Relaxed crystal structures

AgCdInS3 (Cc), relaxed in r2SCAN:
{"group": "Cc", "cell": {"a": 12.387, "b": 7.167, "c": 6.741, "beta": 90.14}, "sites": [["Ag", "4a", 0, 0.3355, 0], ["Cd", "4a", 0.3341, 0.3345, -0.0011], ["In", "4a", 0.6625, 0.3303, -0.0107], ["S", "4a", 0.0004, 0.3284, 0.3768], ["S", "4a", 0.3274, 0.3301, 0.3763], ["S", "4a", 0.667, 0.3411, 0.3627]]}

AgCdInS3 (Cc), no spin, relaxed in r2SCAN:
{"group": "Cc", "cell": {"a": 7.11, "b": 12.49, "c": 7.085, "beta": 108.24}, "sites": [["Ag", "4a", 0, 0.0836, 0], ["In", "4a", 0.0174, 0.4171, 0.0044], ["Cd", "4a", 0.0008, 0.7514, -0.0069], ["S", "4a", 0.3847, 0.0794, 0.1304], ["S", "4a", 0.3774, 0.4148, 0.1213], ["S", "4a", 0.378, 0.7571, 0.1167]]}

AgIn3P2Te2 (Cm), relaxed in r2SCAN:
{"group": "Cm", "cell": {"a": 14.447, "b": 4.313, "c": 7.723, "beta": 99.93}, "sites": [["Ag", "2a", 0, 0, 0], ["In", "2a", 0.2178, 0, 0.7421], ["In", "2a", 0.4857, 0, 0.5491], ["In", "2a", 0.7411, 0, 0.3027], ["P", "2a", 0.0421, 0, 0.7105], ["P", "2a", 0.3029, 0, 0.4713], ["Te", "2a", 0.5462, 0, 0.2204], ["Te", "2a", 0.7995, 0, 0.9612]]}
